Relaxed surfaces of Sc2Te (Pnma)

Miller indices refer to the conventional cell with roughly a = 20.3 Å, b = 4.0 Å, c = 10.7 Å. A slab's termination, or an adsorbate's site, needn't be the most stable one. Unless it was free, the lattice is the bulk crystal's, which may come from another functional.

A (100) slab (24 Sc and 12 Te atoms), relaxed in RPBE:
36
Lattice="3.984 0 0 0 10.8352 0 0 0 34.7985" pbc="T T F"
Te 2.988 0.478 7.401
Sc 0.996 2.647 7.926
Sc 2.988 5.05 9.076
Sc 0.996 10.184 9.397
Te 2.988 7.873 9.589
Sc 2.988 1.69 10.188
Te 0.996 3.811 10.859
Sc 0.996 6.734 11.541
Sc 2.988 9.642 12.017
Sc 0.996 1.113 12.533
Sc 2.988 4.109 13.005
Te 2.988 6.988 13.771
Sc 0.996 9.113 14.456
Te 0.996 2.969 14.897
Sc 2.988 0.724 15.107
Sc 0.996 5.777 15.599
Sc 2.988 8.142 16.915
Te 0.996 10.472 17.115
Te 2.988 5.055 17.683
Sc 0.996 2.725 17.883
Sc 2.988 0.359 19.2
Sc 0.996 6.142 19.692
Te 2.988 8.387 19.902
Sc 2.988 3.695 20.343
Te 0.996 1.571 21.028
Sc 0.996 9.526 21.793
Sc 2.988 6.53 22.265
Sc 0.996 4.224 22.781
Sc 2.988 1.316 23.257
Te 2.988 9.229 23.939
Sc 0.996 7.107 24.61
Te 0.996 2.455 25.21
Sc 2.988 4.766 25.402
Sc 0.996 10.467 25.723
Sc 2.988 8.065 26.873
Te 0.996 5.896 27.397

A (100) slab with N added as an adsorbate (1 N, 48 Sc and 24 Te atoms), relaxed in RPBE with the first 58 atoms held:
73
Lattice="7.9681 0 0 0 10.8352 0 0 0 34.7985" pbc="T T F"
Te 2.988 0.478 6.151
Te 6.972 0.478 6.151
Sc 0.996 2.647 6.676
Sc 4.98 2.647 6.676
Sc 2.988 5.05 7.826
Sc 6.972 5.05 7.826
Sc 0.996 10.184 8.147
Sc 4.98 10.184 8.147
Te 2.988 7.873 8.339
Te 6.972 7.873 8.339
Sc 2.988 1.69 8.938
Sc 6.972 1.69 8.938
Te 0.996 3.811 9.609
Te 4.98 3.811 9.609
Sc 0.996 6.734 10.291
Sc 4.98 6.734 10.291
Sc 2.988 9.642 10.767
Sc 6.972 9.642 10.767
Sc 0.996 1.113 11.283
Sc 4.98 1.113 11.283
Sc 2.988 4.109 11.755
Sc 6.972 4.109 11.755
Te 2.988 6.988 12.521
Te 6.972 6.988 12.521
Sc 0.996 9.113 13.206
Sc 4.98 9.113 13.206
Te 0.996 2.969 13.647
Te 4.98 2.969 13.647
Sc 2.988 0.724 13.857
Sc 6.972 0.724 13.857
Sc 0.996 5.777 14.349
Sc 4.98 5.777 14.349
Sc 2.988 8.142 15.665
Sc 6.972 8.142 15.665
Te 0.996 10.472 15.865
Te 4.98 10.472 15.865
Te 2.988 5.055 16.433
Te 6.972 5.055 16.433
Sc 0.996 2.725 16.633
Sc 4.98 2.725 16.633
Sc 2.988 0.359 17.95
Sc 6.972 0.359 17.95
Sc 0.996 6.142 18.442
Sc 4.98 6.142 18.442
Te 2.988 8.387 18.652
Te 6.972 8.387 18.652
Sc 2.988 3.695 19.093
Sc 6.972 3.695 19.093
Te 0.996 1.571 19.778
Te 4.98 1.571 19.778
Sc 0.996 9.526 20.543
Sc 4.98 9.526 20.543
Sc 2.988 6.53 21.015
Sc 6.972 6.53 21.015
Sc 0.996 4.224 21.531
Sc 4.98 4.224 21.531
Sc 2.988 1.316 22.007
Sc 6.972 1.316 22.007
Te 6.972 9.252 22.61
Te 2.988 9.294 22.822
Sc 0.947 7.114 23.412
Sc 5.029 7.113 23.412
Te 0.998 2.368 23.966
Te 4.979 2.368 23.967
Sc 2.988 4.722 24.136
Sc 6.973 4.69 24.164
Sc 0.645 10.389 24.855
Sc 5.331 10.389 24.856
Sc 2.988 7.921 25.645
Sc 6.973 7.92 25.924
N 6.972 9.938 25.877
Te 1.023 5.758 26.177
Te 4.953 5.759 26.177

A (100) slab with N added as an adsorbate (1 N, 48 Sc and 24 Te atoms), relaxed in RPBE with the first 58 atoms held:
73
Lattice="7.9681 0 0 0 10.8352 0 0 0 34.7985" pbc="T T F"
Te 2.988 0.478 6.151
Te 6.972 0.478 6.151
Sc 0.996 2.647 6.676
Sc 4.98 2.647 6.676
Sc 2.988 5.05 7.826
Sc 6.972 5.05 7.826
Sc 0.996 10.184 8.147
Sc 4.98 10.184 8.147
Te 2.988 7.873 8.339
Te 6.972 7.873 8.339
Sc 2.988 1.69 8.938
Sc 6.972 1.69 8.938
Te 0.996 3.811 9.609
Te 4.98 3.811 9.609
Sc 0.996 6.734 10.291
Sc 4.98 6.734 10.291
Sc 2.988 9.642 10.767
Sc 6.972 9.642 10.767
Sc 0.996 1.113 11.283
Sc 4.98 1.113 11.283
Sc 2.988 4.109 11.755
Sc 6.972 4.109 11.755
Te 2.988 6.988 12.521
Te 6.972 6.988 12.521
Sc 0.996 9.113 13.206
Sc 4.98 9.113 13.206
Te 0.996 2.969 13.647
Te 4.98 2.969 13.647
Sc 2.988 0.724 13.857
Sc 6.972 0.724 13.857
Sc 0.996 5.777 14.349
Sc 4.98 5.777 14.349
Sc 2.988 8.142 15.665
Sc 6.972 8.142 15.665
Te 0.996 10.472 15.865
Te 4.98 10.472 15.865
Te 2.988 5.055 16.433
Te 6.972 5.055 16.433
Sc 0.996 2.725 16.633
Sc 4.98 2.725 16.633
Sc 2.988 0.359 17.95
Sc 6.972 0.359 17.95
Sc 0.996 6.142 18.442
Sc 4.98 6.142 18.442
Te 2.988 8.387 18.652
Te 6.972 8.387 18.652
Sc 2.988 3.695 19.093
Sc 6.972 3.695 19.093
Te 0.996 1.571 19.778
Te 4.98 1.571 19.778
Sc 0.996 9.526 20.543
Sc 4.98 9.526 20.543
Sc 2.988 6.53 21.015
Sc 6.972 6.53 21.015
Sc 0.996 4.224 21.531
Sc 4.98 4.224 21.531
Sc 2.988 1.316 22.007
Sc 6.972 1.316 22.007
Te 3.02 9.221 22.61
Te 6.94 9.221 22.61
Sc 0.999 7.13 23.528
Sc 4.979 7.148 23.52
Te 0.996 2.404 23.955
Te 4.98 2.401 23.962
Sc 2.988 4.717 24.181
Sc 6.972 4.716 24.179
Sc 0.996 10.368 24.363
Sc 4.98 10.398 24.427
N 0.998 8.597 25.34
Sc 2.795 7.81 25.924
Sc 7.165 7.819 25.925
Te 4.982 5.761 26.221
Te 0.995 5.461 26.316

A (100) slab (48 Sc and 24 Te atoms), relaxed in RPBE with the first 58 atoms held:
72
Lattice="7.9681 0 0 0 10.8352 0 0 0 34.7985" pbc="T T F"
Te 2.988 0.478 6.151
Te 6.972 0.478 6.151
Sc 0.996 2.647 6.676
Sc 4.98 2.647 6.676
Sc 2.988 5.05 7.826
Sc 6.972 5.05 7.826
Sc 0.996 10.184 8.147
Sc 4.98 10.184 8.147
Te 2.988 7.873 8.339
Te 6.972 7.873 8.339
Sc 2.988 1.69 8.938
Sc 6.972 1.69 8.938
Te 0.996 3.811 9.609
Te 4.98 3.811 9.609
Sc 0.996 6.734 10.291
Sc 4.98 6.734 10.291
Sc 2.988 9.642 10.767
Sc 6.972 9.642 10.767
Sc 0.996 1.113 11.283
Sc 4.98 1.113 11.283
Sc 2.988 4.109 11.755
Sc 6.972 4.109 11.755
Te 2.988 6.988 12.521
Te 6.972 6.988 12.521
Sc 0.996 9.113 13.206
Sc 4.98 9.113 13.206
Te 0.996 2.969 13.647
Te 4.98 2.969 13.647
Sc 2.988 0.724 13.857
Sc 6.972 0.724 13.857
Sc 0.996 5.777 14.349
Sc 4.98 5.777 14.349
Sc 2.988 8.142 15.665
Sc 6.972 8.142 15.665
Te 0.996 10.472 15.865
Te 4.98 10.472 15.865
Te 2.988 5.055 16.433
Te 6.972 5.055 16.433
Sc 0.996 2.725 16.633
Sc 4.98 2.725 16.633
Sc 2.988 0.359 17.95
Sc 6.972 0.359 17.95
Sc 0.996 6.142 18.442
Sc 4.98 6.142 18.442
Te 2.988 8.387 18.652
Te 6.972 8.387 18.652
Sc 2.988 3.695 19.093
Sc 6.972 3.695 19.093
Te 0.996 1.571 19.778
Te 4.98 1.571 19.778
Sc 0.996 9.526 20.543
Sc 4.98 9.526 20.543
Sc 2.988 6.53 21.015
Sc 6.972 6.53 21.015
Sc 0.996 4.224 21.531
Sc 4.98 4.224 21.531
Sc 2.988 1.316 22.007
Sc 6.972 1.316 22.007
Te 2.988 9.23 22.691
Te 6.972 9.235 22.697
Sc 0.996 7.109 23.361
Sc 4.98 7.108 23.361
Te 0.996 2.455 23.959
Te 4.981 2.455 23.959
Sc 2.988 4.769 24.154
Sc 6.973 4.77 24.152
Sc 1.006 10.469 24.481
Sc 4.969 10.468 24.482
Sc 2.988 8.064 25.624
Sc 6.973 8.064 25.624
Te 0.995 5.897 26.15
Te 4.981 5.897 26.15

A (100) slab with Te2 beyond the crystal's formula (24 Sc and 14 Te atoms), relaxed in r2SCAN:
38
Lattice="3.9449 0 0 0 10.7072 0 0 0 35.708" pbc="T T F"
Te 0.986 5.071 7.267
Te 2.959 0.395 8.024
Sc 0.986 2.485 8.372
Sc 2.959 5.083 9.293
Sc 0.986 10.053 10.029
Te 2.959 7.783 10.254
Sc 2.959 1.741 10.711
Te 0.986 3.899 11.267
Sc 0.986 6.725 12.184
Sc 2.959 9.589 12.618
Sc 0.986 1.16 12.998
Sc 2.959 4.109 13.452
Te 2.959 6.923 14.34
Sc 0.986 9.03 14.966
Te 0.986 2.995 15.334
Sc 2.959 0.773 15.565
Sc 0.986 5.743 16.115
Sc 2.959 8.098 17.416
Te 0.986 10.4 17.551
Te 2.959 5.047 18.157
Sc 0.986 2.745 18.292
Sc 2.959 0.389 19.593
Sc 0.986 6.126 20.143
Te 2.959 8.348 20.374
Sc 2.959 3.677 20.742
Te 0.986 1.569 21.368
Sc 0.986 9.462 22.256
Sc 2.959 6.514 22.71
Sc 0.986 4.235 23.091
Sc 2.959 1.372 23.524
Te 2.959 9.253 24.441
Sc 0.986 7.095 24.997
Te 0.986 2.43 25.454
Sc 2.959 4.699 25.679
Sc 0.986 10.437 26.415
Sc 2.959 7.839 27.336
Te 0.986 5.748 27.684
Te 2.959 10.425 28.441

A (100) slab with Te4 beyond the crystal's formula (68 Sc and 38 Te atoms), relaxed in r2SCAN:
106
Lattice="3.9449 0 0 0 21.4144 0 0 0 45.8108" pbc="T T F"
Te 0.986 5.032 7.265
Te 2.959 0.357 8.041
Te 2.959 11.258 8.191
Sc 0.986 2.447 8.372
Sc 2.959 5.062 9.291
Sc 0.986 10.056 9.93
Sc 0.986 20.68 10.048
Te 2.959 7.769 10.239
Te 2.959 18.417 10.253
Sc 2.959 12.562 10.619
Sc 2.959 1.721 10.714
Te 0.986 3.879 11.262
Te 0.986 14.608 11.4
Sc 0.986 6.721 12.167
Sc 0.986 17.443 12.157
Sc 2.959 9.606 12.599
Sc 2.959 20.261 12.615
Sc 0.986 1.126 12.991
Sc 0.986 11.894 12.96
Sc 2.959 4.088 13.445
Sc 2.959 14.764 13.544
Te 2.959 6.908 14.321
Te 2.959 17.596 14.329
Sc 0.986 9.011 14.946
Sc 0.986 19.706 14.969
Te 0.986 2.968 15.324
Te 0.986 13.66 15.38
Sc 2.959 0.747 15.562
Sc 2.959 11.449 15.554
Sc 0.986 5.72 16.098
Sc 0.986 16.424 16.117
Sc 2.959 8.075 17.406
Sc 2.959 18.786 17.421
Te 0.986 10.368 17.547
Te 0.986 21.088 17.552
Te 2.959 5.024 18.144
Te 2.959 15.729 18.164
Sc 0.986 2.724 18.287
Sc 0.986 13.422 18.313
Sc 2.959 0.37 19.588
Sc 2.959 11.068 19.59
Sc 0.986 6.095 20.133
Sc 0.986 16.802 20.146
Te 2.959 8.316 20.368
Te 2.959 19.03 20.376
Sc 2.959 3.654 20.734
Sc 2.959 14.358 20.745
Te 0.986 1.55 21.386
Te 0.986 12.25 21.386
Sc 0.986 9.42 22.264
Sc 0.986 20.135 22.267
Sc 2.959 6.491 22.715
Sc 2.959 17.198 22.718
Sc 0.986 4.216 23.096
Sc 0.986 14.923 23.092
Sc 2.959 1.288 23.547
Sc 2.959 11.986 23.544
Te 2.959 9.157 24.425
Te 2.959 19.872 24.425
Sc 0.986 7.053 25.077
Sc 0.986 17.764 25.066
Te 0.986 2.391 25.443
Te 0.986 13.092 25.435
Sc 2.959 4.612 25.678
Sc 2.959 15.319 25.665
Sc 0.986 10.337 26.223
Sc 0.986 21.053 26.221
Sc 2.959 7.983 27.524
Sc 2.959 18.699 27.497
Te 0.986 16.392 27.647
Te 0.986 5.684 27.667
Te 2.959 0.339 28.264
Te 2.959 11.034 28.259
Sc 0.986 2.633 28.405
Sc 0.986 13.336 28.39
Sc 2.959 4.987 29.713
Sc 2.959 15.697 29.693
Sc 0.986 9.961 30.249
Sc 0.986 20.673 30.257
Te 2.959 18.462 30.431
Te 2.959 7.739 30.487
Sc 2.959 12.415 30.842
Sc 2.959 1.696 30.865
Te 0.986 3.799 31.49
Te 0.986 14.526 31.482
Sc 0.986 17.357 32.267
Sc 0.986 6.62 32.366
Sc 2.959 9.582 32.82
Sc 2.959 20.228 32.85
Sc 0.986 1.101 33.212
Sc 0.986 11.86 33.196
Sc 2.959 3.986 33.644
Sc 2.959 14.679 33.654
Te 2.959 17.514 34.41
Te 2.959 6.828 34.548
Sc 0.986 8.986 35.097
Sc 0.986 19.56 35.192
Te 0.986 2.938 35.572
Te 0.986 13.705 35.558
Sc 2.959 11.442 35.763
Sc 2.959 0.651 35.881
Sc 0.986 5.646 36.519
Sc 2.959 8.26 37.438
Te 0.986 20.863 37.62
Te 0.986 10.35 37.77
Te 2.959 5.675 38.546

A (100) slab with Te2 beyond the crystal's formula (48 Sc and 26 Te atoms), relaxed in r2SCAN:
74
Lattice="7.8899 0 0 0 10.7072 0 0 0 35.708" pbc="T T F"
Te 0.986 0.265 7.331
Te 2.975 4.939 8.007
Te 6.887 4.939 8.007
Sc 0.986 2.873 8.386
Sc 4.932 2.778 8.456
Sc 2.998 0.332 9.409
Sc 6.864 0.332 9.407
Sc 0.986 6.015 9.999
Sc 4.931 6.006 10.005
Te 2.961 8.288 10.226
Te 6.901 8.288 10.225
Sc 2.954 3.632 10.711
Sc 6.908 3.633 10.713
Te 0.986 1.484 11.298
Te 4.931 1.492 11.304
Sc 0.986 9.355 12.154
Sc 4.932 9.361 12.151
Sc 2.983 6.497 12.598
Sc 6.879 6.496 12.597
Sc 0.989 4.231 13.009
Sc 4.928 4.199 13.008
Sc 2.975 1.274 13.461
Sc 6.887 1.273 13.461
Te 2.959 9.158 14.321
Te 6.904 9.158 14.321
Sc 0.985 7.048 14.955
Sc 4.932 7.055 14.97
Te 0.986 2.383 15.334
Te 4.931 2.387 15.355
Sc 2.957 4.608 15.572
Sc 6.905 4.607 15.569
Sc 0.985 10.338 16.108
Sc 4.933 10.338 16.112
Sc 2.956 7.983 17.403
Sc 6.906 7.984 17.412
Te 0.984 5.682 17.553
Te 4.933 5.682 17.556
Te 2.957 0.328 18.152
Te 6.906 0.329 18.156
Sc 0.984 2.63 18.296
Sc 4.934 2.629 18.305
Sc 2.957 4.984 19.596
Sc 6.905 4.984 19.6
Sc 0.984 9.961 20.139
Sc 4.933 9.962 20.136
Te 2.959 7.741 20.353
Te 6.904 7.737 20.374
Sc 2.958 1.702 20.738
Sc 6.905 1.694 20.753
Te 0.986 3.805 21.387
Te 4.931 3.805 21.387
Sc 1.002 6.627 22.247
Sc 4.915 6.628 22.247
Sc 2.961 9.553 22.7
Sc 6.901 9.585 22.699
Sc 1.011 1.142 23.111
Sc 4.906 1.144 23.11
Sc 2.958 4.007 23.557
Sc 6.904 4.001 23.554
Te 2.959 6.846 24.404
Te 6.904 6.838 24.41
Sc 0.981 8.987 24.995
Sc 4.936 8.986 24.997
Te 0.989 2.934 25.483
Te 4.929 2.934 25.482
Sc 2.959 0.652 25.703
Sc 6.904 0.661 25.709
Sc 1.026 5.686 26.301
Sc 4.892 5.685 26.299
Sc 2.958 8.131 27.252
Sc 6.904 8.226 27.322
Te 1.003 10.293 27.701
Te 4.915 10.293 27.701
Te 6.903 5.619 28.377

A (100) slab with Te3 beyond the crystal's formula (50 Sc and 28 Te atoms), relaxed in r2SCAN:
78
Lattice="3.9449 0 0 0 21.4144 0 0 0 35.9798" pbc="T T F"
Te 0.986 15.651 7.341
Te 0.986 5.684 7.603
Sc 2.959 7.88 7.852
Te 2.959 0.587 8.067
Te 2.959 10.862 8.067
Sc 0.986 13.062 8.446
Sc 0.986 2.715 8.496
Sc 2.959 15.702 9.374
Sc 2.959 5.107 9.737
Sc 0.986 20.818 10.037
Sc 0.986 9.96 10.19
Te 2.959 18.484 10.26
Te 2.959 7.773 10.631
Sc 2.959 1.772 10.797
Sc 2.959 12.367 10.772
Te 0.986 14.556 11.357
Te 0.986 3.86 11.491
Sc 0.986 17.419 12.212
Sc 0.986 6.649 12.452
Sc 2.959 20.286 12.636
Sc 2.959 9.63 12.855
Sc 0.986 1.14 13.116
Sc 0.986 11.897 13.129
Sc 2.959 14.804 13.54
Sc 2.959 4.121 13.652
Te 2.959 17.62 14.391
Te 2.959 6.963 14.568
Sc 0.986 19.725 15.033
Sc 0.986 9.06 15.171
Te 0.986 2.963 15.484
Te 0.986 13.717 15.455
Sc 2.959 0.747 15.671
Sc 2.959 11.504 15.734
Sc 0.986 16.458 16.211
Sc 0.986 5.723 16.28
Sc 2.959 18.789 17.503
Sc 2.959 8.11 17.595
Te 0.986 21.074 17.64
Te 0.986 10.424 17.742
Te 2.959 5.045 18.3
Te 2.959 15.746 18.274
Sc 0.986 2.728 18.42
Sc 0.986 13.464 18.437
Sc 2.959 0.353 19.674
Sc 2.959 11.12 19.79
Sc 0.986 6.152 20.284
Sc 0.986 16.803 20.268
Te 2.959 19.014 20.461
Te 2.959 8.373 20.558
Sc 2.959 3.687 20.849
Sc 2.959 14.384 20.905
Te 0.986 1.582 21.407
Te 0.986 12.284 21.598
Sc 0.986 20.159 22.308
Sc 0.986 9.465 22.462
Sc 2.959 17.194 22.83
Sc 2.959 6.545 22.881
Sc 0.986 4.275 23.143
Sc 0.986 14.927 23.328
Sc 2.959 1.287 23.526
Sc 2.959 12.064 23.772
Te 2.959 19.91 24.47
Te 2.959 9.202 24.644
Sc 0.986 7.01 25.23
Sc 0.986 17.823 25.161
Te 0.986 2.41 25.353
Te 0.986 13.131 25.717
Sc 2.959 4.599 25.807
Sc 2.959 15.459 25.926
Sc 0.986 21.155 26.229
Sc 0.986 10.348 26.623
Sc 2.959 18.764 27.466
Sc 2.959 7.705 27.555
Te 0.986 5.499 27.93
Te 0.986 16.641 27.895
Sc 0.986 2.511 28.132
Te 2.959 0.312 28.367
Te 2.959 10.297 28.656

A (100) slab (32 Sc and 16 Te atoms), relaxed in r2SCAN:
48
Lattice="3.9449 0 0 0 10.7072 0 0 0 40.6301" pbc="T T F"
Te 2.959 8.346 7.609
Sc 0.986 6.164 7.717
Sc 2.959 3.602 8.115
Te 0.986 1.47 8.744
Sc 0.986 9.337 9.53
Sc 2.959 6.456 10.058
Sc 0.986 4.157 10.387
Sc 2.959 1.314 10.897
Te 2.959 9.181 11.702
Sc 0.986 7.065 12.365
Te 0.986 2.389 12.778
Sc 2.959 4.608 12.986
Sc 0.986 10.332 13.506
Sc 2.959 7.982 14.822
Te 0.986 5.69 14.961
Te 2.959 0.328 15.56
Sc 0.986 2.635 15.718
Sc 2.959 4.987 16.999
Sc 0.986 9.965 17.548
Te 2.959 7.741 17.781
Sc 2.959 1.698 18.15
Te 0.986 3.805 18.796
Sc 0.986 6.636 19.675
Sc 2.959 9.57 20.125
Sc 0.986 1.138 20.505
Sc 2.959 4.071 20.955
Te 2.959 6.902 21.834
Sc 0.986 9.009 22.48
Te 0.986 2.966 22.849
Sc 2.959 0.742 23.082
Sc 0.986 5.72 23.631
Sc 2.959 8.072 24.912
Te 0.986 10.379 25.07
Te 2.959 5.017 25.669
Sc 0.986 2.725 25.808
Sc 2.959 0.375 27.124
Sc 0.986 6.099 27.644
Te 2.959 8.318 27.852
Sc 2.959 3.643 28.265
Te 0.986 1.526 28.928
Sc 0.986 9.393 29.733
Sc 2.959 6.55 30.243
Sc 0.986 4.251 30.572
Sc 2.959 1.37 31.1
Te 2.959 9.238 31.886
Sc 0.986 7.105 32.515
Sc 2.959 4.544 32.913
Te 0.986 2.361 33.021

A (100) slab with Te2 beyond the crystal's formula (48 Sc and 26 Te atoms), relaxed in r2SCAN:
74
Lattice="3.9449 0 0 0 21.4144 0 0 0 35.708" pbc="T T F"
Te 0.986 10.983 7.26
Te 2.959 4.894 8.028
Te 2.959 15.654 8.001
Sc 0.986 13.568 8.363
Sc 0.986 2.744 8.502
Sc 2.959 10.979 9.288
Sc 2.959 0.345 9.62
Sc 0.986 6.016 9.984
Sc 0.986 16.701 10.013
Te 2.959 8.285 10.245
Te 2.959 18.975 10.198
Sc 2.959 14.318 10.699
Sc 2.959 3.671 10.751
Te 0.986 12.166 11.261
Te 0.986 1.565 11.384
Sc 0.986 20.103 12.111
Sc 0.986 9.348 12.18
Sc 2.959 6.511 12.617
Sc 2.959 17.193 12.575
Sc 0.986 4.246 13.047
Sc 0.986 14.913 12.989
Sc 2.959 11.976 13.45
Sc 2.959 1.269 13.505
Te 2.959 9.169 14.341
Te 2.959 19.842 14.303
Sc 0.986 17.739 14.941
Sc 0.986 7.068 14.986
Te 0.986 13.085 15.336
Te 0.986 2.407 15.365
Sc 2.959 4.624 15.596
Sc 2.959 15.304 15.558
Sc 0.986 10.341 16.128
Sc 0.986 21.056 16.078
Sc 2.959 7.995 17.435
Sc 2.959 18.694 17.37
Te 0.986 16.389 17.542
Te 0.986 5.698 17.576
Te 2.959 0.341 18.126
Te 2.959 11.039 18.172
Sc 0.986 2.644 18.302
Sc 0.986 13.338 18.31
Sc 2.959 4.994 19.615
Sc 2.959 15.695 19.596
Sc 0.986 20.678 20.1
Sc 0.986 9.957 20.163
Te 2.959 18.461 20.319
Te 2.959 7.739 20.396
Sc 2.959 1.704 20.728
Sc 2.959 12.395 20.763
Te 0.986 3.806 21.385
Te 0.986 14.498 21.387
Sc 0.986 17.333 22.187
Sc 0.986 6.619 22.275
Sc 2.959 20.298 22.649
Sc 2.959 9.567 22.731
Sc 0.986 1.15 23.097
Sc 0.986 11.846 23.128
Sc 2.959 3.994 23.543
Sc 2.959 14.747 23.582
Te 2.959 17.621 24.311
Te 2.959 6.814 24.46
Sc 0.986 8.968 25.015
Sc 0.986 19.727 24.951
Te 0.986 2.926 25.473
Te 0.986 13.626 25.503
Sc 2.959 0.655 25.724
Sc 2.959 11.353 25.696
Sc 0.986 16.407 26.081
Sc 0.986 5.624 26.429
Sc 2.959 18.8 27.2
Sc 2.959 8.217 27.35
Te 0.986 10.306 27.709
Te 0.986 20.947 27.679
Te 2.959 5.634 28.458
